Relaxed structures: amorphous As31In7Se62

A learned potential made each cell by melting and quenching, and DFT then relaxed it at 0 K.

A cell of the glass, with its volume free (As31In7Se62), relaxed in r2SCAN+rVV10:
100
Lattice="14.3117 0 0 0 14.3117 0 0 0 14.3117" pbc="T T T"
Se 6.041 4.915 0.121
Se 0.839 7.612 0.09
Se 2.614 0.532 0.241
As 3.431 12.635 0.218
Se 7.728 8.873 0.354
Se 9.519 11.553 0.444
As 11.102 13.371 0.447
As 11.013 9.654 0.754
Se 13.117 10.84 0.894
Se 6.686 2.751 1.024
Se 2.974 4.168 1.291
Se 9.287 5.625 1.368
Se 5.533 12.859 1.394
As 9.359 3.329 1.895
As 0.642 4.068 1.95
Se 3.497 8.115 1.955
In 6.121 8.246 2.207
Se 2.422 11.439 2.241
In 3.346 1.564 2.506
Se 11.077 14.091 2.807
As 8.754 0.256 2.986
Se 0.704 12.827 2.976
Se 5.832 2.411 3.122
Se 10.647 9.286 3.138
As 12.555 7.766 3.179
As 13.14 11.251 3.283
Se 0.825 2.135 3.425
In 3.53 5.777 3.389
Se 6.31 5.993 3.585
As 4.657 12.361 3.597
Se 0.721 5.749 3.677
Se 7.672 12.619 3.949
Se 14.275 9.272 4.081
Se 9.05 3.652 4.19
Se 6.745 9.537 4.373
Se 3.7 14.264 4.581
As 9.526 1.412 5.057
Se 11.998 6.406 5.108
Se 3.669 7.855 5.445
Se 3.692 4.142 5.549
As 6.139 7.538 5.506
In 0.914 3.769 5.647
Se 2.4 11.4 5.929
As 10.112 7.431 6.242
Se 14.037 13.958 6.206
Se 7.501 1.09 6.314
Se 12.764 3.065 6.426
As 7.748 13.015 6.39
Se 10.126 12.607 6.513
Se 7.254 4.583 6.914
Se 11.562 9.193 7.002
As 3.434 6.018 7.104
Se 1.035 6.01 7.333
As 9.551 3.931 7.442
As 1.867 9.535 7.372
As 1.275 12.764 7.595
Se 7.965 9.892 7.685
Se 1.672 2.169 7.841
As 13.66 1.412 7.866
Se 10.407 6.052 8.245
As 10.146 10.811 8.169
Se 14.234 10.793 8.169
Se 4.617 0.125 8.62
Se 4.713 3.928 9.104
Se 5.838 7.422 9.121
Se 3.461 10.059 9.098
As 6.78 5.174 9.189
As 7.309 1.662 9.51
In 1.236 4.28 9.466
Se 9.459 2.927 9.646
As 8.015 8.385 9.556
As 5.875 12.625 9.568
Se 8.083 13.702 9.851
Se 13.077 4.044 10.251
As 13.2 11.993 10.63
Se 14.143 8.475 10.706
Se 2.548 6.178 10.849
In 4.355 0.846 11.155
As 11.867 0.925 11.244
In 2.033 10.173 11.236
Se 7.363 9.889 11.337
As 4.204 4.489 11.415
Se 12.31 9.816 11.367
Se 2.562 2.74 11.671
Se 6.58 2.124 11.778
Se 4.797 12.664 11.77
Se 11.266 12.962 11.773
Se 8.603 6.566 12.031
Se 0.764 12.28 12.069
As 13.759 3.664 12.512
As 14.223 6.618 12.469
Se 10.15 1.927 12.701
As 6.694 8.023 12.695
Se 13.674 1.271 12.806
Se 3.818 9.549 13.07
Se 12.02 6.779 13.433
Se 11.627 4.343 13.495
As 8.328 4.802 13.543
Se 9.106 0.175 13.866
As 3.201 7.408 13.917

A cell of the glass, with its volume free (As31In7Se62), relaxed in r2SCAN+rVV10:
100
Lattice="14.2286 0 0 0 14.2286 0 0 0 14.2286" pbc="T T T"
Se 0.458 0.54 0.272
Se 5.201 4.657 0.494
Se 12.026 6.609 0.522
As 1.056 10.471 0.472
Se 11.591 12.926 0.46
Se 3.402 11.244 0.6
As 3.748 2.809 1.028
Se 7.548 11.705 1.122
Se 9.005 4.429 1.237
Se 5.88 8.962 1.177
Se 8.1 13.97 1.233
Se 5.651 1.386 1.274
Se 0.627 4.512 1.36
Se 1.144 8.294 1.44
As 12.487 4.506 1.614
As 10.382 0.179 1.965
As 7.396 7.31 2
Se 9.484 8.426 2.112
In 0.909 2.125 2.58
Se 0.346 11.436 2.555
As 4.128 8.885 2.932
As 7.481 4.283 3.163
Se 3.807 6.537 3.344
Se 12.681 1.78 3.419
In 8.423 11.475 3.591
Se 2.349 0.165 3.728
Se 8.794 2.348 3.815
As 0.746 9.344 3.757
Se 10.475 13.103 3.918
In 6.606 0.827 4.111
Se 12.688 8.787 4.149
Se 5.892 12.432 4.097
Se 9.199 9.135 4.351
Se 1.452 3.753 4.742
Se 12.161 5.09 4.87
Se 8.308 5.755 4.898
Se 5.104 2.765 5.038
As 0.371 13.537 4.991
Se 5.249 9.087 5.091
As 13.35 2.985 5.483
As 4.824 6.739 5.539
Se 1.515 11.461 5.71
As 2.632 1.807 5.808
In 9.163 3.787 6.327
Se 7.552 0.033 6.641
In 12.408 9.705 6.57
As 5.889 12.516 6.564
Se 12.184 12.322 6.721
Se 2.726 6.662 6.819
Se 0.58 0.725 6.91
Se 10.981 1.967 6.883
As 12.509 6.061 7.019
Se 3.912 13.765 7.026
Se 9.79 9.893 7.238
In 5.466 1.729 7.609
Se 13.845 4.311 8.034
As 8.679 7.962 8.126
Se 6.448 8.985 8.11
As 1.008 11.354 8.11
Se 3.027 2.916 8.25
Se 0.169 9.118 8.187
Se 7.348 3.548 8.339
Se 10.519 5.309 8.326
As 3.839 5.208 8.356
As 10.56 12.457 8.484
As 11.737 3.19 8.845
Se 3.349 11.036 8.872
Se 11.696 0.22 9.472
As 3.25 8.796 9.728
As 7.84 0.027 10.016
As 8.761 2.474 10.014
Se 5.545 0.564 10.133
Se 2.457 5.716 10.28
Se 11.418 11.124 10.326
Se 9.331 8.016 10.432
As 5.694 8.802 10.399
Se 6.18 6.453 10.769
As 9.205 10.374 10.934
Se 14.208 1.548 10.984
As 13.052 13.647 11.264
Se 13.303 4.986 11.583
As 4.377 5.138 11.642
Se 2.426 13.024 11.783
Se 13.094 8.558 11.93
Se 7.869 3.421 11.97
Se 2.589 9.206 12.058
Se 11.223 4.123 12.235
Se 7.892 13.676 12.322
As 3.917 11.158 12.479
In 6.208 1.495 12.706
Se 11.189 14.221 12.78
Se 3.402 2.144 12.924
As 0.13 2.63 13.133
Se 9.698 9.858 13.241
As 13.905 6.707 13.31
Se 12.055 10.055 13.383
Se 3.749 6.193 13.704
As 2.768 14.156 13.844
As 11.977 2.694 14.022
Se 7.964 6.156 14.19

A cell of the glass, with its volume free (As31In7Se62), relaxed in r2SCAN+rVV10:
100
Lattice="14.0493 0 0 0 14.0493 0 0 0 14.0493" pbc="T T T"
Se 7.913 2.32 0.223
Se 0.851 3.011 0.23
Se 1.756 6.989 0.178
Se 10.056 13.681 0.248
Se 5.453 13.372 0.28
Se 4.205 1.273 0.672
As 10.716 4.096 1.207
Se 0.084 13.459 1.336
As 5.838 2.968 1.35
Se 4.839 10.133 1.379
In 12.135 11.672 1.357
As 3.066 11.773 1.638
As 11.157 7.818 1.711
Se 12.452 5.712 2.016
Se 13.151 9.24 2.023
Se 11.747 2.077 2.076
As 8.695 12.81 2.068
Se 6.035 7.106 2.409
Se 3.187 3.45 3.018
As 4.222 8.61 3.128
Se 7.898 0.689 3.232
Se 7.925 4.54 3.303
Se 1.814 10.597 3.385
Se 10.586 12.184 3.446
Se 10.103 7.724 3.801
Se 4.151 13.477 3.791
Se 7.16 10.614 3.87
Se 1.984 6.422 4.091
As 7.009 6.399 4.544
In 1.869 1.749 4.592
As 4.972 3.009 4.642
Se 13.862 3.545 4.694
As 9.308 3.383 4.904
In 6.616 13.08 4.914
Se 0.621 13.603 4.932
Se 5.336 9.705 5.075
As 2.585 12.192 5.11
In 9.547 10.007 5.165
As 0.94 8.173 5.366
Se 5.32 5.135 5.77
Se 11.565 1.092 5.923
Se 12.138 10.006 5.87
As 1.337 5 5.961
Se 9.765 5.394 6.208
Se 9.111 12.532 6.41
Se 7.887 2.218 6.515
Se 3.614 2.253 6.458
Se 13.704 6.601 6.687
As 12.269 3.258 6.759
Se 2.636 8.887 7.015
Se 8.441 8.688 7.221
Se 5.682 13.043 7.356
As 4.582 7.594 7.526
As 9.77 0.983 7.551
As 12.096 11.386 7.79
Se 0.244 2.753 7.92
As 10.635 8.013 7.877
Se 0.459 11.195 8.015
As 7.599 11.876 8.196
As 9.015 4.65 8.384
As 1.136 13.432 8.613
Se 10.63 2.935 9.034
Se 3.479 5.789 9.037
Se 4.996 9.439 9.028
Se 5.338 2.184 9.406
Se 11.306 9.726 9.468
Se 9.999 6.435 9.691
Se 8.036 13.72 9.759
Se 13.232 13.93 9.968
As 5.296 4.506 10.126
As 13.705 2.249 10.213
Se 2.81 12.606 10.222
Se 2.104 2.209 10.273
As 13.292 7.283 10.355
As 6.172 7.887 10.431
Se 1.055 8.87 10.759
Se 0.487 5.235 10.909
Se 9.925 12.871 10.93
Se 8.031 9.223 11.204
As 2.751 0.432 11.735
As 5.074 1.452 11.734
In 2.597 6.865 11.654
Se 6.197 13.36 11.949
Se 7.892 3.325 12.145
Se 3.841 4.182 12.15
Se 4.855 8.087 12.411
As 7.254 5.602 12.469
Se 12.171 7.433 12.523
Se 12.632 11.308 12.738
As 8.786 12.135 12.947
Se 11.518 3.714 13.003
As 0.493 12.777 13.078
In 13.78 5.351 13.549
In 0.124 9.004 13.451
Se 2.107 10.969 13.513
As 7.799 8.865 13.555
Se 9.932 10.072 13.737
As 12.913 1.771 13.986
Se 5.233 5.011 13.988
Se 8.742 6.574 14.003

A cell of the glass, with its volume free (As31In7Se62), relaxed in r2SCAN+rVV10:
100
Lattice="14.1928 0 0 0 14.1928 0 0 0 14.1928" pbc="T T T"
As 5.214 3.295 -0.001
Se 2.124 1.218 0.158
Se 7.252 4.541 0.156
Se 13.053 13.119 0.327
Se 2.116 11.516 0.501
In 1.934 4.058 0.617
As 4.242 0.411 0.807
Se 11.104 2.35 0.883
Se 9.844 12.568 0.995
Se 10.238 9.164 1.071
As 6.027 9.944 1.233
Se 1.745 6.785 1.363
As 10.162 6.788 1.448
As 7.645 13.338 1.595
As 4.203 6.901 1.849
Se 12.515 6.385 1.851
Se 4.385 4.005 2.114
Se 3.814 9.459 2.078
In 12.423 3.838 2.494
Se 13.878 13.086 2.528
Se 6.955 8.117 2.55
Se 6.59 11.618 2.883
In 1.32 0.897 3.032
Se 0.778 3.49 2.951
Se 3.838 0.05 3.11
As 6.781 2.126 3.114
Se 8.49 3.857 3.195
Se 8.306 0.281 3.594
Se 9.518 6.777 3.787
Se 4.069 6.647 4.261
As 5.461 8.674 4.432
Se 10.541 9.702 4.355
Se 10.29 12.013 4.475
Se 0.068 7.107 4.741
In 11.816 6.328 4.968
Se 11.816 3.619 5.118
As 9.465 2.958 5.241
Se 5.929 2.46 5.371
As 6.526 4.79 5.587
Se 1.015 0.951 5.723
Se 2.771 9.732 5.763
Se 13.574 11.727 5.801
As 13.06 14.156 5.814
As 2.481 12.18 5.922
As 8.414 11.816 6.041
Se 4.892 12.602 5.954
Se 6.961 8.276 6.354
As 11.266 9.51 6.679
Se 8.7 4.552 6.846
Se 8.724 14.103 6.776
Se 0.946 6.809 6.902
Se 10.469 7.313 7.05
As 1.243 9.121 7.536
As 3.446 3.467 7.613
Se 5.225 5.115 7.629
As 5.293 9.311 7.884
Se 9.543 10.683 7.879
Se 5.671 11.741 7.993
As 13.816 11.906 8.217
Se 12.828 14.133 8.24
Se 2.029 12.408 8.3
Se 4.448 1.438 8.495
Se 13.505 3.738 8.485
Se 9.879 2.013 9.125
As 7.396 2.161 9.092
As 12.174 5.606 9.111
As 9.446 13.816 9.056
Se 2.64 8.483 9.372
Se 8.581 6.487 9.887
Se 3.129 4.262 9.985
Se 6.496 9.465 9.977
Se 7.293 0.016 10.202
Se 13.802 7.075 10.195
Se 1.423 1.03 10.591
In 0.572 3.47 10.717
As 3.615 1.933 10.768
As 6.448 7.199 10.829
Se 6.639 3.602 10.932
Se 11.224 4.409 10.947
Se 11.239 9.435 11.121
In 2.622 10.453 11.118
Se 0.172 11.437 11.437
Se 4.001 12.679 11.679
Se 11.906 1.296 11.766
Se 11.356 13.2 11.836
As 9.526 5.818 11.958
As 12.449 7.646 12.121
Se 7.956 11.639 12.179
As 8.427 3.532 12.495
Se 3.688 8.601 12.725
In 9.259 9.459 12.839
Se 3.724 4.716 12.92
Se 7.246 7.736 13.001
As 9.223 13.468 13.003
Se 13.934 4.174 13.107
As 1.787 7.223 13.104
As 0.939 12.955 13.11
Se 14.187 8.868 13.302
As 13.088 1.749 13.888
As 4.266 12.195 13.992

A cell of the glass, with its volume free (As31In7Se62), relaxed in r2SCAN+rVV10:
100
Lattice="14.2422 0 0 0 14.2422 0 0 0 14.2422" pbc="T T T"
Se 6.098 1.554 0.42
Se 1.993 0.148 0.504
Se 12.182 1.05 0.483
As 4.271 6.342 0.566
In 1.589 11.609 0.84
As 12.297 11.837 0.772
As 5.921 11.525 1.441
Se 11.392 9.761 1.75
As 9.16 10.572 1.743
Se 0.858 3.277 1.791
Se 11.099 4.28 1.807
As 9.705 13.042 2.052
As 3.569 0.311 2.3
In 14.158 0.755 2.353
As 10.883 1.932 2.383
Se 2.215 9.513 2.385
As 8.469 5.93 2.527
As 0.275 8.206 2.47
Se 13.808 12.31 2.621
Se 4.011 12.208 2.723
Se 4.131 3.642 2.933
Se 7.984 3.604 2.922
Se 1.701 6.339 3.024
Se 6.206 9.688 3.018
Se 7.609 13.886 3.003
As 14.136 4.787 3.358
Se 6.276 6.535 3.56
Se 8.306 10.207 3.986
Se 2.005 0.163 4.242
Se 12.442 1.648 4.19
As 6.041 4.232 4.245
Se 9.995 6.575 4.337
Se 13.558 8.334 4.741
In 2.877 2.523 4.884
As 7.721 13.547 5.366
Se 0.586 3.754 5.54
As 13.691 10.609 5.492
Se 11.266 10.707 5.501
Se 5.475 0.294 5.563
As 8.27 7.32 5.829
Se 9.077 1.294 5.877
Se 2.89 8.718 5.984
Se 3.157 11.036 6.014
Se 4.007 5.35 6.498
As 6.41 2.292 6.588
As 1.616 5.706 6.635
As 10.107 4.466 6.862
Se 7.883 5.294 7.141
As 10.668 12.433 7.076
Se 12.681 13.746 7.218
Se 4.04 3.019 7.259
Se 9.8 8.173 7.619
Se 5.997 8.633 7.721
Se 14.196 10.013 7.794
Se 11.332 6.412 7.895
As 1.852 11.501 7.979
As 3.643 8.144 8.208
As 9.222 1.029 8.315
Se 1.256 1.217 8.517
Se 13.254 4.087 8.734
Se 7.534 11.522 8.68
Se 6.873 1.485 8.819
As 1.344 4.59 8.849
Se 10.123 3.189 8.912
Se 10.984 11.452 9.247
Se 3.036 10.097 9.526
As 12.978 12.825 9.489
As 3.144 0.17 9.641
As 6.398 9.729 9.777
Se 1.206 6.682 10.079
Se 4.964 6.072 10.512
Se 8.58 8.793 10.633
Se 3.89 2.187 10.781
As 7.993 12.649 10.757
Se 11.997 0.264 10.887
In 0.137 1.269 10.928
Se 11.651 7.567 10.986
In 13.199 5.36 11.148
Se 8.5 5.732 11.088
Se 1.769 13.379 11.314
Se 5.715 12.729 11.478
Se 8.224 1.816 11.748
As 2.936 5.562 11.837
In 5.734 1.012 12.135
Se 11.235 3.666 12.076
Se 8.775 10.63 12.069
As 6.383 5.095 12.192
Se 0.641 3.393 12.324
As 9.673 5.089 13.132
Se 3.399 11.267 13.099
Se 2.763 7.484 13.249
As 11.072 7.251 13.285
Se 13.824 11.011 13.429
Se 3.953 4.223 13.772
Se 13.251 6.423 13.814
Se 6.499 6.839 13.867
Se 8.981 13.405 14.046
As 8.437 1.57 14.124
Se 4.99 9.928 14.099
In 12.963 3.63 14.21

A cell of the glass, with its volume free (As31In7Se62), relaxed in r2SCAN+rVV10:
100
Lattice="14.2895 0 0 0 14.2895 0 0 0 14.2895" pbc="T T T"
Se 12.962 3.58 0.307
As 0.952 6.245 0.261
As 4 11.252 0.308
Se 6.346 8.832 0.435
Se 0.889 0.104 0.873
Se 9.776 10.531 0.949
Se 8.391 1.473 1.036
Se 6.346 4.683 1.122
Se 1.961 3.395 1.185
Se 11.094 13.982 1.484
As 4.238 9.125 1.617
Se 13.338 11.473 1.659
In 4.385 3.328 2.084
Se 4.841 0.778 2.231
Se 11.923 4.2 2.315
As 14.104 9.077 2.285
Se 1.429 6.738 2.486
As 11.167 11.823 2.576
Se 11.965 8.042 2.653
As 7.056 1.119 3.083
As 10.72 0.98 3.513
As 7.705 8.701 3.749
Se 7.74 13.176 3.728
Se 12.618 2.495 3.764
Se 5.895 7.081 3.804
Se 5.015 10.002 3.777
As 4.32 12.412 3.84
Se 9.266 6.804 4.121
As 1.212 3.98 4.159
Se 1.991 11.972 4.156
Se 3.646 4.443 4.453
As 7.421 5.277 4.536
Se 0.028 9.445 4.697
As 12.535 7.907 5.02
Se 1.561 1.735 5.133
Se 11.489 13.736 5.134
As 3.873 2.207 5.602
Se 11.051 9.656 5.944
In 8.964 13.902 5.986
Se 0.872 5.447 6.115
Se 7.532 9.607 6.122
Se 4.916 12.619 6.144
Se 7.53 1.906 6.24
In 5.579 7.816 6.65
Se 2.988 8.382 6.632
In 2.742 11.145 6.572
Se 6.817 5.54 6.84
As 13.294 4.268 6.992
As 9.433 8.255 7.016
Se 0.014 11.357 7.44
As 8.965 3.354 7.597
Se 10.939 1.965 7.653
Se 3.842 3.075 7.809
As 13.825 1.01 8.053
Se 12.218 6.157 8.114
Se 13.993 7.748 8.063
Se 1.777 0.096 8.413
Se 9.28 12.907 8.362
In 5.91 1.672 8.553
As 12.912 9.854 8.756
Se 14.251 3.225 8.979
As 2.991 8.487 9.123
Se 9.087 9.416 9.176
Se 5.408 13.501 9.214
Se 3.47 10.842 9.29
As 10.361 0.467 9.449
Se 5.386 8.101 9.393
Se 7.921 2.919 9.683
In 1.093 12.067 9.842
As 5.46 5.612 9.92
Se 12.762 14.177 9.896
Se 8.894 6.15 10.301
Se 3.17 5.097 10.39
As 10.572 7.909 10.357
In 2.457 1.365 10.596
Se 13.893 10.195 10.931
Se 4.881 2.072 11.301
As 11.174 3.809 11.321
As 5.588 14.03 11.554
Se 12.695 5.663 11.653
Se 6.947 11.069 11.756
Se 7.918 0.294 11.852
Se 2.388 13.219 11.923
Se 10.337 12.204 12.05
Se 0.935 2.665 12.207
Se 5.963 5.95 12.225
Se 9.265 4.91 12.262
Se 10.102 8.439 12.721
As 3.727 5.207 12.777
As 5.197 9.847 12.868
Se 11.494 2.343 13.248
As 8.252 12.569 13.205
Se 2.775 7.348 13.309
As 11.385 10.551 13.481
As 0.556 12.729 13.477
As 11.749 6.607 13.634
Se 13.636 8.099 13.834
As 2.307 1.617 13.917
Se 6.91 2.772 14.08
Se 1.727 10.671 14.127
